Relaxed point defects in BeN4Y2Ca2 (I4/mmm)

Each is one defect in a periodic cell, named by the atoms that it adds and removes. Nearby atoms may have rearranged, and its site needn't be the most stable one. Unless it was free, the lattice is the bulk crystal's, which may come from another functional.

One N vacancy (Be9Ca18N35Y18, charge +3), loosely relaxed in r2SCAN:
80
Lattice="10.5028 0 0 0 10.5028 0 5.2514 5.2514 10.582" pbc="T T T"
Be 10.506 10.5 0.026
N 3.506 3.504 1.502
N 7 3.504 1.505
N 10.503 3.489 1.532
N 3.506 6.997 1.505
N 6.999 6.998 1.501
N 10.504 7.015 1.529
N 3.488 10.503 1.53
N 7.016 10.503 1.532
N 10.503 10.504 1.565
Ca 5.259 1.728 1.721
Ca 1.78 1.768 1.717
Ca 8.736 1.768 1.719
Ca 1.742 5.245 1.721
Ca 5.258 5.247 1.727
Ca 8.775 5.246 1.721
Ca 1.779 8.724 1.717
Ca 8.736 8.724 1.716
Ca 5.259 8.763 1.722
Y 10.504 10.496 3.838
Y 3.517 3.512 4.033
Y 6.994 3.514 4.03
Y 3.516 6.986 4.031
Y 6.989 6.978 4.031
Y 10.507 3.478 4.08
N 5.246 5.253 4.141
N 8.738 5.256 4.135
N 12.264 5.255 4.135
Y 10.505 7.018 4.081
N 5.251 8.738 4.136
Y 3.491 10.5 4.082
Y 7.021 10.499 4.081
N 5.249 12.274 4.133
N 8.781 8.788 4.167
N 12.221 8.787 4.164
N 8.775 12.23 4.17
N 12.217 12.219 4.168
N 3.501 3.493 6.459
N 7.012 3.489 6.459
N 10.505 3.461 6.464
Y 5.259 5.249 6.498
Y 8.763 5.251 6.498
Y 12.248 5.25 6.495
N 3.499 7.006 6.456
N 7.013 7.008 6.456
N 10.505 7.036 6.464
Y 8.609 8.605 6.513
Y 12.402 8.603 6.515
Y 5.253 8.762 6.496
N 3.465 10.501 6.464
N 7.044 10.501 6.465
Y 5.252 12.24 6.497
Y 8.607 12.401 6.514
Y 12.405 12.405 6.512
Ca 6.987 6.992 8.882
Ca 10.501 6.999 8.854
Ca 14.015 6.991 8.885
Ca 6.995 10.505 8.855
Ca 14.007 10.505 8.854
Ca 6.988 14.018 8.887
Ca 10.501 14.011 8.854
Ca 14.014 14.02 8.884
N 8.747 5.249 9.042
N 12.266 5.249 9.044
N 5.255 8.74 9.045
N 8.779 8.772 9.005
N 12.234 8.772 9.008
Ca 10.502 10.504 8.989
N 8.776 12.23 9.008
N 12.234 12.227 9.004
N 5.255 12.259 9.041
N 5.254 5.249 9.079
Be 12.251 12.247 10.549
Be 12.258 5.25 10.58
Be 8.752 5.251 10.578
Be 5.254 8.748 10.58
Be 8.76 8.756 10.55
Be 12.251 8.756 10.553
Be 8.759 12.247 10.553
Be 5.253 12.254 10.577

One N vacancy (Be9Ca18N35Y18, charge +1), loosely relaxed in r2SCAN:
80
Lattice="10.5028 0 0 0 10.5028 0 5.2514 5.2514 10.582" pbc="T T T"
Be 3.469 0 0.001
Be 0 3.469 -0.001
Be 0.001 7.033 0
N 3.5 3.5 1.516
N 7.004 3.499 1.519
N 10.503 3.47 1.536
N 3.501 7.002 1.516
N 7.002 7.002 1.515
N 10.502 7.035 1.538
N 3.468 10.504 1.539
N 7.034 10.503 1.536
Ca 5.257 1.744 1.737
Ca 1.815 1.807 1.735
Ca 8.696 1.807 1.738
Ca 1.753 5.247 1.736
Ca 5.256 5.246 1.734
Ca 8.759 5.247 1.737
Ca 1.813 8.69 1.74
Ca 5.256 8.75 1.736
Ca 8.695 8.686 1.736
Y 3.512 3.501 4.093
Y 7.003 3.503 4.09
Y 10.51 3.483 4.085
N 5.242 5.261 4.122
N 8.744 5.257 4.124
N 12.251 5.255 4.123
Y 3.51 6.988 4.089
Y 7.003 6.986 4.089
Y 10.51 7.009 4.084
N 5.246 8.749 4.124
N 8.764 8.775 4.116
N 12.231 8.78 4.12
Y 3.501 10.498 4.086
Y 7.013 10.495 4.085
N 8.759 12.244 4.12
N 12.231 12.238 4.115
N 5.247 12.268 4.123
Y 10.504 10.5 4.238
N 3.5 3.495 6.446
N 7.003 3.494 6.448
N 3.498 7.007 6.446
N 7.008 7.006 6.443
N 10.505 3.501 6.456
Y 5.257 5.247 6.494
Y 8.755 5.25 6.502
Y 12.249 5.254 6.5
N 10.502 6.995 6.455
Y 8.737 8.739 6.528
Y 12.268 8.732 6.523
Y 5.25 8.761 6.501
N 3.501 10.499 6.457
N 7.004 10.502 6.456
N 10.507 10.5 6.458
Y 5.248 12.244 6.5
Y 8.74 12.268 6.525
Y 12.269 12.272 6.525
Ca 7.006 7.013 8.842
Ca 13.995 7.011 8.842
Ca 10.501 10.503 8.843
Ca 7.009 13.996 8.846
Ca 13.993 13.999 8.844
Ca 10.501 6.995 8.852
Ca 6.99 10.504 8.852
Ca 14.01 10.505 8.854
Ca 10.5 14.016 8.852
N 12.258 5.25 9.05
N 5.246 5.256 8.997
N 8.756 8.752 9.036
N 12.252 8.753 9.039
N 12.253 12.25 9.034
N 8.755 12.25 9.036
N 8.751 5.25 9.052
N 5.253 8.748 9.05
N 5.253 12.254 9.051
Be 5.253 5.25 10.472
Be 12.286 5.251 10.581
Be 8.76 8.758 10.566
Be 12.248 8.758 10.568
Be 8.761 12.245 10.566
Be 12.247 12.245 10.564

One Ca vacancy (Be9Ca17N36Y18, charge -2), loosely relaxed in r2SCAN:
80
Lattice="10.5028 0 0 0 10.5028 0 5.2514 5.2514 10.582" pbc="T T T"
N 3.503 3.503 1.51
N 6.997 3.502 1.518
N 10.501 3.504 1.513
N 3.503 6.996 1.521
N 6.997 6.997 1.509
N 10.502 6.996 1.512
N 3.504 10.5 1.512
N 6.996 10.501 1.513
N 10.5 10.502 1.516
Ca 5.256 5.245 1.613
Ca 5.256 1.748 1.741
Ca 1.764 1.751 1.722
Ca 8.748 1.752 1.724
Ca 1.76 5.243 1.742
Ca 8.751 5.244 1.742
Ca 1.763 8.736 1.724
Ca 5.257 8.739 1.742
Ca 8.749 8.736 1.722
Y 3.492 3.488 4.089
Y 7.007 3.489 4.084
Y 10.51 3.48 4.109
N 5.241 5.253 4.097
N 8.752 5.253 4.133
N 12.237 5.26 4.133
Y 3.501 7.002 4.081
Y 7.011 6.996 4.087
Y 10.5 7.01 4.11
N 8.732 8.748 4.108
N 12.253 8.745 4.114
N 5.248 8.765 4.133
Y 3.488 10.493 4.111
Y 7.021 10.499 4.109
Y 10.505 10.493 4.076
N 5.239 12.25 4.133
N 8.738 12.269 4.113
N 12.254 12.263 4.108
N 10.504 10.503 6.332
N 3.518 3.51 6.442
N 6.992 3.509 6.442
N 3.513 6.984 6.443
N 6.99 6.988 6.44
N 10.502 3.481 6.465
Y 12.254 5.245 6.522
Y 5.254 5.25 6.463
Y 8.751 5.252 6.523
N 10.507 7.012 6.465
Y 5.249 8.75 6.523
N 3.488 10.5 6.466
N 7.018 10.496 6.465
Y 5.254 12.251 6.523
Y 8.807 8.804 6.596
Y 12.21 8.796 6.589
Y 8.797 12.202 6.59
Y 12.201 12.202 6.595
Ca 6.981 6.989 8.836
Ca 14.013 6.989 8.836
Ca 6.981 14.021 8.835
Ca 14.014 14.02 8.838
Ca 10.499 7.06 8.87
Ca 7.053 10.506 8.869
Ca 13.942 10.503 8.87
Ca 10.496 13.949 8.87
N 5.251 5.248 9.049
N 8.759 5.249 9.03
N 12.246 5.247 9.031
N 8.646 8.643 9.033
N 12.36 8.642 9.041
N 5.252 8.756 9.031
N 5.25 12.242 9.03
N 8.644 12.357 9.044
N 12.359 12.356 9.032
Be 8.75 8.748 10.547
Be 12.254 12.253 10.546
Be 5.25 5.249 10.573
Be 8.759 5.249 10.561
Be 12.245 5.248 10.561
Be 12.255 8.748 10.554
Be 5.251 8.757 10.562
Be 5.251 12.243 10.56
Be 8.748 12.253 10.557

One Be vacancy (Be8Ca18N36Y18, charge -2), loosely relaxed in r2SCAN:
80
Lattice="10.5028 0 0 0 10.5028 0 5.2514 5.2514 10.582" pbc="T T T"
Be 3.475 3.476 0
Be 7.026 3.475 -0.001
Be 3.474 7.027 0
Be 10.501 6.993 0.001
Be 3.508 10.502 0.001
N 3.489 3.49 1.529
N 7.01 3.491 1.528
N 10.501 3.51 1.527
N 3.487 7.013 1.528
N 7.011 7.013 1.528
N 10.5 6.994 1.53
N 3.507 10.502 1.53
N 6.991 10.502 1.527
Ca 1.679 1.672 1.729
Ca 5.255 1.747 1.735
Ca 8.83 1.672 1.732
Ca 1.756 5.246 1.735
Ca 5.257 5.246 1.706
Ca 8.753 5.246 1.738
Ca 5.255 8.744 1.737
Ca 1.679 8.821 1.73
Ca 8.829 8.821 1.73
N 10.498 10.503 1.912
N 5.244 5.255 4.044
Y 3.49 3.493 4.071
Y 7.009 3.491 4.069
Y 10.505 3.485 4.087
N 8.758 5.252 4.122
N 12.234 5.258 4.12
Y 3.494 7.008 4.069
Y 7.011 7.004 4.068
Y 10.499 7.01 4.087
N 5.248 8.765 4.122
Y 3.492 10.496 4.087
Y 7.011 10.503 4.088
Y 10.502 10.5 4.094
N 5.244 12.248 4.12
N 8.718 8.732 4.157
N 12.271 8.729 4.156
N 8.72 12.284 4.157
N 12.274 12.28 4.157
N 3.481 3.468 6.426
N 7.033 3.47 6.424
N 3.478 7.022 6.425
N 7.029 7.026 6.423
N 10.503 3.508 6.459
Y 12.263 5.25 6.494
Y 5.25 5.252 6.491
Y 8.737 5.256 6.495
N 10.509 6.984 6.46
Y 5.245 8.746 6.495
Y 8.746 8.745 6.512
Y 12.259 8.748 6.511
N 3.514 10.501 6.46
N 6.996 10.497 6.46
N 10.507 10.498 6.537
Y 5.252 12.266 6.493
Y 8.742 12.261 6.512
Y 12.257 12.265 6.511
N 5.252 5.25 8.675
Ca 10.497 7.009 8.845
Ca 6.998 10.507 8.845
Ca 13.995 10.507 8.844
Ca 10.496 14.006 8.844
Ca 6.921 14.082 8.849
Ca 6.922 6.931 8.851
Ca 14.073 6.931 8.851
Ca 10.496 10.508 8.875
Ca 14.073 14.082 8.852
N 8.76 5.251 9.055
N 12.245 5.25 9.052
N 8.74 8.74 9.053
N 12.265 8.739 9.053
N 5.251 8.759 9.052
N 5.25 12.243 9.054
N 8.742 12.262 9.053
N 12.263 12.263 9.052
Be 12.244 5.251 10.581
Be 5.25 8.76 10.581
Be 12.277 12.278 10.581

One interstitial Ca atom (Be9Ca19N36Y18, charge +2), loosely relaxed in r2SCAN:
82
Lattice="10.5028 0 0 0 10.5028 0 5.2514 5.2514 10.582" pbc="T T T"
Be 3.499 7.002 0.045
N 6.946 7.008 1.4
N 10.547 7.003 1.406
N 6.962 3.44 1.497
N 10.541 3.438 1.507
N 3.498 3.526 1.516
Ca 8.756 4.833 1.49
Ca 8.753 9.175 1.478
N 3.499 10.481 1.52
N 6.96 10.572 1.503
N 10.539 10.573 1.496
N 3.497 7.004 1.581
Ca 1.793 1.748 1.754
Ca 5.213 1.75 1.755
Ca 8.754 1.75 1.768
Ca 1.762 5.254 1.754
Ca 5.245 5.254 1.755
Ca 1.761 8.744 1.754
Ca 5.243 8.745 1.756
Ca 8.744 7.009 2.635
N 8.748 5.22 4.048
N 8.74 8.796 4.045
Y 3.498 3.492 4.106
Y 6.995 3.493 4.111
Y 10.514 3.497 4.109
Y 3.502 6.997 4.121
Y 3.5 10.507 4.103
Y 6.995 10.503 4.106
Y 10.514 10.5 4.114
N 5.238 12.258 4.141
N 8.75 12.258 4.133
N 12.251 12.254 4.138
N 5.234 5.267 4.172
N 12.263 5.27 4.174
N 5.233 8.74 4.179
N 12.262 8.737 4.168
Y 6.754 6.997 4.323
Y 10.746 6.998 4.321
N 3.501 3.51 6.462
N 7.013 3.509 6.453
N 10.485 3.507 6.458
Y 8.751 5.229 6.525
N 3.495 7.003 6.505
N 6.987 7.004 6.5
N 10.517 6.998 6.501
Y 8.753 8.773 6.524
N 3.499 10.492 6.463
N 7.014 10.494 6.456
N 10.485 10.498 6.455
Y 5.262 12.249 6.519
Y 8.747 12.253 6.504
Y 12.243 12.254 6.513
Y 5.211 5.22 6.591
Y 12.285 5.214 6.585
Y 5.214 8.784 6.589
Y 12.282 8.788 6.586
Ca 14 10.526 8.831
Ca 13.999 13.982 8.83
Ca 7.021 7.004 8.864
Ca 10.474 7.004 8.865
Ca 13.999 7.003 8.896
Ca 7.011 10.516 8.858
Ca 10.483 10.515 8.858
N 12.257 12.25 8.949
Ca 7.011 13.994 8.857
Ca 10.483 13.994 8.859
N 5.256 5.241 9.036
N 8.75 5.247 9.031
N 12.247 5.242 9.043
N 5.255 8.757 9.045
N 8.75 8.755 9.027
N 12.246 8.756 9.035
N 5.243 12.251 8.955
N 8.752 12.251 9.094
Be 5.251 12.253 10.475
Be 12.248 12.253 10.469
Be 5.329 5.311 10.552
Be 12.171 5.311 10.558
Be 5.327 8.693 10.561
Be 12.175 8.696 10.552
Be 8.75 8.769 10.566
Be 8.75 15.738 10.57

One interstitial Y atom (Be9Ca18N36Y19, charge +3), loosely relaxed in r2SCAN:
82
Lattice="10.5028 0 0 0 10.5028 0 5.2514 5.2514 10.582" pbc="T T T"
Be 3.499 7.002 0.045
Ca 8.757 4.769 1.395
N 6.991 7.012 1.408
N 10.503 7.003 1.409
Ca 8.75 9.241 1.37
N 6.948 3.436 1.501
N 10.556 3.43 1.507
N 3.498 3.53 1.515
N 3.499 10.478 1.516
N 6.946 10.578 1.506
N 10.551 10.578 1.499
N 3.498 7.005 1.582
Ca 1.801 1.746 1.755
Ca 5.206 1.751 1.753
Ca 8.753 1.751 1.774
Ca 1.77 5.247 1.758
Ca 5.237 5.246 1.757
Ca 1.769 8.751 1.759
Ca 5.234 8.754 1.76
Y 8.748 7.014 2.646
N 8.749 5.266 4.001
N 8.738 8.757 4.002
Y 3.503 3.491 4.11
Y 6.987 3.489 4.105
Y 10.524 3.49 4.099
Y 3.5 6.996 4.135
Y 3.501 10.504 4.109
Y 6.983 10.509 4.097
Y 10.528 10.504 4.1
N 5.244 12.258 4.139
N 8.751 12.256 4.125
N 12.251 12.256 4.141
N 5.227 5.259 4.175
N 12.275 5.258 4.182
N 5.224 8.744 4.183
N 12.272 8.743 4.175
Y 6.695 6.998 4.374
Y 10.808 6.995 4.364
N 7.014 3.516 6.447
N 10.481 3.514 6.45
N 7.012 10.489 6.45
N 10.481 10.491 6.445
N 3.498 3.51 6.463
N 3.495 7.001 6.512
N 6.985 7.005 6.522
N 10.515 6.999 6.517
N 3.497 10.498 6.465
Y 5.263 12.252 6.504
Y 8.745 12.254 6.495
Y 12.236 12.253 6.505
Y 5.209 5.214 6.603
Y 8.748 5.225 6.558
Y 12.286 5.21 6.602
Y 5.205 8.792 6.604
Y 8.75 8.777 6.56
Y 12.289 8.794 6.604
Ca 13.998 10.528 8.821
Ca 13.998 13.977 8.815
Ca 7.025 7.004 8.875
Ca 10.472 7.005 8.872
Ca 13.998 7.005 8.906
Ca 7.018 10.517 8.858
Ca 10.477 10.518 8.856
Ca 7.018 13.992 8.857
Ca 10.478 13.99 8.858
N 5.252 5.235 9.044
N 8.751 5.245 9.024
N 5.254 8.762 9.05
N 8.751 8.755 9.024
N 12.249 8.762 9.044
N 12.255 12.249 8.96
N 5.244 12.251 8.96
N 12.252 5.234 9.051
N 8.752 12.251 9.094
Be 5.244 12.253 10.469
Be 12.254 12.254 10.468
Be 5.354 5.325 10.555
Be 12.145 5.325 10.56
Be 5.353 8.679 10.561
Be 12.151 8.684 10.556
Be 8.75 8.772 10.565
Be 8.751 15.734 10.565

One interstitial Be atom (Be10Ca18N36Y18, charge +2), loosely relaxed in r2SCAN:
82
Lattice="10.5028 0 0 0 10.5028 0 5.2514 5.2514 10.582" pbc="T T T"
Be 7.132 7.003 0.158
Be 10.367 7.003 0.161
N 3.5 3.53 1.526
N 6.948 3.457 1.489
N 10.555 3.455 1.487
N 3.497 7.003 1.494
N 3.5 10.476 1.536
N 6.946 10.556 1.483
N 10.556 10.557 1.483
Ca 8.757 4.924 1.596
Ca 8.758 9.086 1.58
Ca 1.788 1.748 1.741
Ca 5.222 1.749 1.739
Ca 8.756 1.751 1.726
Ca 1.75 5.245 1.743
Ca 5.26 5.245 1.745
N 7.278 7.007 1.707
N 10.216 7.007 1.709
Ca 1.749 8.75 1.745
Ca 5.26 8.749 1.746
Be 8.744 7.019 2.59
N 8.742 5.422 3.937
N 8.739 8.584 3.923
Y 3.496 3.507 4.085
Y 6.978 3.498 4.081
Y 10.534 3.495 4.084
N 5.219 5.243 4.137
N 12.272 5.247 4.135
Y 3.501 7.002 4.113
N 5.227 8.765 4.139
N 12.266 8.765 4.137
Y 3.505 10.484 4.082
Y 6.981 10.501 4.082
Y 10.525 10.497 4.083
N 5.258 12.258 4.141
N 8.746 12.258 4.099
N 12.228 12.252 4.143
Y 6.87 6.994 4.202
Y 10.625 6.999 4.196
N 7.009 3.508 6.428
N 10.492 3.508 6.428
N 7.009 10.486 6.426
N 10.5 10.491 6.429
N 3.506 3.473 6.471
Y 12.26 5.233 6.547
Y 8.746 5.266 6.521
N 3.498 6.997 6.455
N 7.011 7.003 6.485
N 10.496 6.998 6.483
Y 8.753 8.744 6.525
Y 12.264 8.768 6.547
N 3.5 10.528 6.472
Y 8.748 12.249 6.494
Y 5.247 12.251 6.474
Y 12.257 12.259 6.479
Y 5.237 5.238 6.55
Y 5.228 8.769 6.55
Ca 7.008 7.005 8.856
Ca 10.483 7.006 8.855
Ca 13.996 7.006 8.853
Ca 6.996 10.522 8.853
Ca 10.495 10.522 8.854
Ca 13.997 10.516 8.86
Ca 6.997 13.991 8.854
Ca 10.492 13.992 8.854
Ca 13.997 13.995 8.857
N 5.25 5.244 9.013
N 8.75 5.241 9.043
N 12.249 5.244 9.013
N 5.251 8.755 9.015
N 8.75 8.761 9.034
N 12.249 8.756 9.017
N 8.75 12.251 9.007
N 5.255 12.251 9.228
N 12.245 12.252 9.225
Be 5.307 5.292 10.536
Be 12.193 5.291 10.536
Be 5.305 8.715 10.54
Be 12.196 8.716 10.542
Be 8.75 12.253 10.543
Be 8.751 8.773 10.572
Be 8.751 15.734 10.58

Ca in place of one Y atom (Be9Ca19N36Y17, charge -1), loosely relaxed in r2SCAN:
81
Lattice="10.5028 0 0 0 10.5028 0 5.2514 5.2514 10.582" pbc="T T T"
Be 0.001 3.5 0.001
Be 3.497 3.496 0.002
Be 7.009 3.495 0.001
Be 0.001 7.002 0.003
Be 3.498 7.006 -0.001
Be 7.009 7.007 0.002
Be 3.502 10.502 0.002
Be 7.003 10.502 0.001
N 10.504 10.502 1.424
N 3.501 3.5 1.531
N 7.003 3.5 1.531
N 10.503 3.502 1.533
N 3.5 7.003 1.528
N 7.004 7.003 1.531
N 10.503 7.002 1.536
N 3.502 10.503 1.535
N 7.001 10.503 1.533
Ca 1.745 1.734 1.743
Ca 5.257 1.745 1.74
Ca 8.769 1.734 1.744
Ca 1.757 5.248 1.74
Ca 5.258 5.248 1.738
Ca 8.758 5.247 1.741
Ca 5.257 8.746 1.742
Ca 1.746 8.758 1.744
Ca 8.769 8.758 1.744
Ca 10.5 10.499 4.049
Y 3.493 3.489 4.082
Y 7.008 3.494 4.083
Y 10.506 3.487 4.076
N 5.247 5.249 4.117
N 8.757 5.253 4.129
N 12.249 5.255 4.129
Y 3.5 7.01 4.08
Y 7.004 7.002 4.079
Y 10.505 7.014 4.076
N 8.692 8.696 4.125
N 12.306 8.699 4.124
N 5.253 8.761 4.129
Y 3.49 10.497 4.074
Y 7.018 10.503 4.074
N 5.251 12.249 4.128
N 8.697 12.31 4.125
N 12.305 12.305 4.124
N 10.509 3.495 6.449
N 3.509 10.498 6.45
N 7.008 10.494 6.449
N 3.513 3.499 6.458
N 7.009 3.496 6.457
Y 5.254 5.256 6.494
Y 8.749 5.254 6.487
Y 12.251 5.252 6.488
N 3.511 6.99 6.456
N 7.011 6.996 6.458
N 10.51 6.994 6.451
Y 5.248 8.754 6.485
Y 8.771 8.773 6.472
Y 12.237 8.77 6.472
N 10.514 10.497 6.524
Y 8.763 12.243 6.477
Y 12.239 12.246 6.473
Y 5.25 12.26 6.487
Ca 7.002 7.008 8.835
Ca 10.499 7.012 8.839
Ca 13.997 7.007 8.833
Ca 7.005 10.508 8.836
Ca 13.993 10.508 8.837
Ca 7.001 14.004 8.833
Ca 10.499 14.001 8.836
Ca 13.997 14.004 8.834
Ca 10.5 10.509 8.86
N 5.253 5.249 8.962
N 8.757 5.249 9.054
N 12.252 5.249 9.052
N 8.749 8.746 9.056
N 12.261 8.745 9.055
N 5.253 8.753 9.052
N 5.254 12.249 9.055
N 8.749 12.257 9.053
N 12.261 12.258 9.056
Be 5.253 5.25 10.491

Y in place of one Ca atom (Be9Ca17N36Y19, charge +1), loosely relaxed in r2SCAN:
81
Lattice="10.5028 0 0 0 10.5028 0 5.2514 5.2514 10.582" pbc="T T T"
Be 3.516 3.514 0.005
Be 10.501 3.497 0.004
Be 6.984 6.983 0.005
Be 10.501 7.001 0.003
Be 3.498 10.501 0.004
Be 7.002 10.501 0.004
Be 10.501 10.5 0.019
N 3.497 3.498 1.531
N 7 3.498 1.521
N 10.501 3.498 1.535
N 3.498 7 1.519
N 7.001 7.002 1.532
N 10.499 7.002 1.534
N 3.497 10.502 1.535
N 7.001 10.501 1.535
N 10.501 10.5 1.555
Ca 1.754 1.745 1.736
Ca 5.255 1.74 1.731
Ca 8.754 1.746 1.736
Ca 1.75 5.245 1.731
Ca 5.256 5.244 1.746
Ca 8.759 5.243 1.732
Ca 1.755 8.744 1.734
Ca 5.253 8.749 1.731
Ca 8.754 8.744 1.736
Y 3.501 3.5 4.07
Y 6.998 3.502 4.075
Y 10.501 3.502 4.073
N 5.245 5.249 4.135
N 8.743 5.252 4.123
N 12.255 5.253 4.123
Y 3.504 6.996 4.075
Y 6.994 6.991 4.07
Y 10.502 6.996 4.07
N 5.249 8.747 4.124
N 8.752 8.758 4.134
N 12.243 8.76 4.132
Y 3.505 10.498 4.07
Y 6.997 10.502 4.072
Y 10.497 10.497 4.053
N 8.756 12.246 4.133
N 12.239 12.243 4.135
N 5.248 12.261 4.122
N 10.506 3.496 6.449
N 10.507 6.989 6.446
N 3.506 10.495 6.447
N 7.004 10.494 6.448
N 3.505 3.491 6.46
N 7.007 3.49 6.456
Y 12.249 5.249 6.49
Y 5.25 5.256 6.502
Y 8.748 5.252 6.489
N 3.5 6.997 6.456
N 7.011 7.001 6.459
Y 8.731 8.731 6.466
Y 12.27 8.73 6.473
Y 5.248 8.754 6.49
Y 5.248 12.25 6.489
Y 8.724 12.278 6.473
Y 12.276 12.28 6.467
N 10.51 10.498 6.555
Ca 6.995 7.006 8.847
Ca 10.496 6.988 8.833
Ca 13.997 7.005 8.849
Ca 6.98 10.505 8.835
Y 10.495 10.506 8.78
Ca 14.012 10.505 8.834
Ca 6.995 14.006 8.849
Ca 10.496 14.021 8.836
Ca 13.995 14.006 8.849
N 12.198 8.802 9.039
N 8.806 12.195 9.037
N 5.251 5.248 9.067
N 8.748 5.248 9.053
N 12.255 5.249 9.053
N 5.25 8.747 9.053
N 8.807 8.803 9.05
N 12.198 12.194 9.05
N 5.251 12.253 9.053
Be 12.236 8.765 10.577
Be 8.767 12.234 10.575

Y in place of one Be atom (Be8Ca18N36Y19, charge +1), loosely relaxed in r2SCAN:
81
Lattice="10.5028 0 0 0 10.5028 0 5.2514 5.2514 10.582" pbc="T T T"
Be 0.026 3.456 0.046
Be 7.005 3.478 0.001
Be 10.502 6.96 0.005
Be 6.963 10.499 0.002
Be 3.461 10.524 0.053
N 3.528 3.525 1.521
N 7.006 3.49 1.532
N 3.492 7.003 1.523
N 7.003 6.999 1.527
N 10.502 6.961 1.536
N 6.965 10.5 1.533
N 10.534 3.395 1.564
N 3.406 10.532 1.571
Ca 5.257 1.757 1.746
Ca 1.77 5.244 1.742
Ca 5.256 5.245 1.717
Ca 8.752 5.226 1.732
Ca 5.239 8.738 1.731
Ca 8.776 8.763 1.711
N 10.46 10.449 1.735
Ca 8.703 1.73 1.796
Ca 1.744 8.691 1.799
Ca 1.917 1.904 2
Y 7.011 6.993 4.027
Y 6.998 3.491 4.077
Y 10.498 3.49 4.118
N 5.23 5.238 4.094
N 8.759 5.233 4.116
N 12.235 5.241 4.131
Y 3.498 6.984 4.081
Y 10.502 6.989 4.069
N 8.738 8.746 4.113
N 5.232 8.755 4.115
Y 3.506 10.485 4.121
Y 6.996 10.489 4.07
Y 10.518 10.507 4.077
N 5.238 12.244 4.133
N 8.727 12.254 4.149
Y 3.534 3.526 4.16
N 12.253 8.732 4.15
N 12.259 12.26 4.224
N 7.007 7.009 6.34
N 7.003 3.474 6.426
Y 8.732 5.242 6.435
N 3.48 7.002 6.425
Y 5.239 8.741 6.435
Y 8.796 8.79 6.408
N 3.483 3.476 6.453
N 10.472 3.511 6.475
Y 12.23 5.237 6.504
Y 5.26 5.254 6.491
N 10.479 6.978 6.458
Y 12.246 8.746 6.49
N 3.508 10.469 6.477
N 6.988 10.475 6.455
N 10.492 10.487 6.472
Y 5.235 12.224 6.503
Y 8.747 12.248 6.495
Y 12.251 12.251 6.541
Ca 7.191 7.197 8.554
N 5.152 5.157 8.804
Ca 10.492 7.018 8.844
Ca 13.923 6.975 8.772
Ca 7.011 10.498 8.841
Ca 6.969 13.924 8.772
Ca 10.5 10.506 8.853
Ca 13.99 10.47 8.856
Ca 10.463 13.995 8.857
Ca 13.992 13.998 8.854
N 8.793 8.788 9.042
N 8.734 12.248 9.042
N 12.244 12.24 9.05
N 12.187 5.238 9.052
N 8.546 5.289 9.125
N 5.295 8.555 9.116
N 12.252 8.731 9.051
N 5.242 12.186 9.055
Y 5.941 5.932 10.522
Be 8.758 8.754 10.574
Be 12.251 12.248 10.58
Be 8.732 12.253 10.575
